Relaxed structures: NaBiHf2O6

In NaBiHf2O6, every Hf atom was replaced by Ti, Zr or Sn. Each began in the structure of NaBiHf2O6, and the atoms and the lattice relaxed within its symmetry.

NaBiHf2O6 (Imm2), relaxed in SCAN+rVV10 (VASP):
{"group": "Imm2", "cell": {"a": 5.72, "b": 7.9, "c": 5.698}, "sites": [["Bi", "2b", 0, 0.5, 0.9522], ["Hf", "4d", 0, 0.2469, 0.4893], ["Na", "2a", 0, 0, 0.0002], ["O", "2a", 0, 0, 0.5915], ["O", "2b", 0, 0.5, 0.3956], ["O", "8e", 0.239, 0.3092, 0.7556]]}

NaBiHf2O6 (Imm2), relaxed in r2SCAN+D3(BJ)-ATM (our DFT code):
{"group": "Imm2", "cell": {"a": 5.754, "b": 7.941, "c": 5.734}, "sites": [["Bi", "2b", 0, 0.5, 0.9494], ["Hf", "4d", 0, 0.2469, 0.4892], ["Na", "2a", 0, 0, 0.0006], ["O", "2a", 0, 0, 0.5926], ["O", "2b", 0, 0.5, 0.3937], ["O", "8e", 0.2378, 0.3107, 0.7564]]}

NaBiTi2O6 (Imm2), unstable to distortion according to a learned potential, relaxed in SCAN+rVV10 (VASP):
{"group": "Imm2", "cell": {"a": 5.476, "b": 7.56, "c": 5.501}, "sites": [["Bi", "2b", 0, 0.5, 0.9577], ["Na", "2a", 0, 0, 0.9971], ["O", "2a", 0, 0, 0.5759], ["O", "2b", 0, 0.5, 0.4219], ["O", "8e", 0.2443, 0.2969, 0.7547], ["Ti", "4d", 0, 0.2466, 0.4844]]}

NaBiTi2O6 (Imm2), unstable to distortion according to a learned potential, relaxed in r2SCAN+D3(BJ)-ATM (our DFT code):
{"group": "Imm2", "cell": {"a": 5.487, "b": 7.541, "c": 5.526}, "sites": [["Bi", "2b", 0, 0.5, 0.952], ["Na", "2a", 0, 0, 0.9924], ["O", "2a", 0, 0, 0.5756], ["O", "2b", 0, 0.5, 0.4298], ["O", "8e", 0.244, 0.2959, 0.7577], ["Ti", "4d", 0, 0.2457, 0.4799]]}

NaBiZr2O6 (Imm2), relaxed in SCAN+rVV10 (VASP):
{"group": "Imm2", "cell": {"a": 5.793, "b": 7.974, "c": 5.76}, "sites": [["Bi", "2b", 0, 0.5, 0.9491], ["Na", "2a", 0, 0, 0.0052], ["O", "2a", 0, 0, 0.597], ["O", "2b", 0, 0.5, 0.3888], ["O", "8e", 0.2379, 0.3133, 0.7558], ["Zr", "4d", 0, 0.2466, 0.4885]]}

NaBiZr2O6 (Imm2), relaxed in r2SCAN+D3(BJ)-ATM (our DFT code):
{"group": "Imm2", "cell": {"a": 5.795, "b": 7.976, "c": 5.776}, "sites": [["Bi", "2b", 0, 0.5, 0.9463], ["Na", "2a", 0, 0, 0.0009], ["O", "2a", 0, 0, 0.5957], ["O", "2b", 0, 0.5, 0.3921], ["O", "8e", 0.2368, 0.313, 0.7573], ["Zr", "4d", 0, 0.2466, 0.4881]]}

NaBiSn2O6 (Imm2), relaxed in PBEsol (our DFT code):
{"group": "Imm2", "cell": {"a": 5.686, "b": 7.877, "c": 5.719}, "sites": [["Bi", "2b", 0, 0.5, 0.9549], ["Na", "2a", 0, 0, 0.004], ["O", "2a", 0, 0, 0.5972], ["O", "2b", 0, 0.5, 0.3915], ["O", "8e", 0.2396, 0.3126, 0.753], ["Sn", "4d", 0, 0.2477, 0.4905]]}

NaBiSn2O6 (Imm2), relaxed in SCAN+rVV10 (VASP):
{"group": "Imm2", "cell": {"a": 5.659, "b": 7.849, "c": 5.704}, "sites": [["Bi", "2b", 0, 0.5, 0.9545], ["Na", "2a", 0, 0, 0.0062], ["O", "2a", 0, 0, 0.5975], ["O", "2b", 0, 0.5, 0.3944], ["O", "8e", 0.2409, 0.3122, 0.7517], ["Sn", "4d", 0, 0.248, 0.4906]]}

NaBiSn2O6 (Imm2), relaxed in r2SCAN+D3(BJ)-ATM (our DFT code):
{"group": "Imm2", "cell": {"a": 5.665, "b": 7.842, "c": 5.706}, "sites": [["Bi", "2b", 0, 0.5, 0.9533], ["Na", "2a", 0, 0, 0.0034], ["O", "2a", 0, 0, 0.5957], ["O", "2b", 0, 0.5, 0.3961], ["O", "8e", 0.2399, 0.3115, 0.7528], ["Sn", "4d", 0, 0.2478, 0.4904]]}

NaBiTi2O6 (Imm2), held on the lattice of NaBiHf2O6, relaxed in SCAN+rVV10 (VASP):
{"group": "Imm2", "cell": {"a": 5.72, "b": 7.901, "c": 5.698}, "sites": [["Bi", "2b", 0, 0.5, 0.8927], ["Na", "2a", 0, 0, 0.9612], ["O", "2a", 0, 0, 0.5489], ["O", "2b", 0, 0.5, 0.5101], ["O", "8e", 0.2475, 0.276, 0.7709], ["Ti", "4d", 0, 0.2375, 0.4719]]}

NaBiTi2O6 (Imm2), held on the lattice of NaBiHf2O6, relaxed in r2SCAN+D3(BJ)-ATM (our DFT code):
{"group": "Imm2", "cell": {"a": 5.754, "b": 7.941, "c": 5.734}, "sites": [["Bi", "2b", 0, 0.5, 0.8872], ["Na", "2a", 0, 0, 0.9596], ["O", "2a", 0, 0, 0.5494], ["O", "2b", 0, 0.5, 0.5129], ["O", "8e", 0.2492, 0.277, 0.7732], ["Ti", "4d", 0, 0.2352, 0.4692]]}
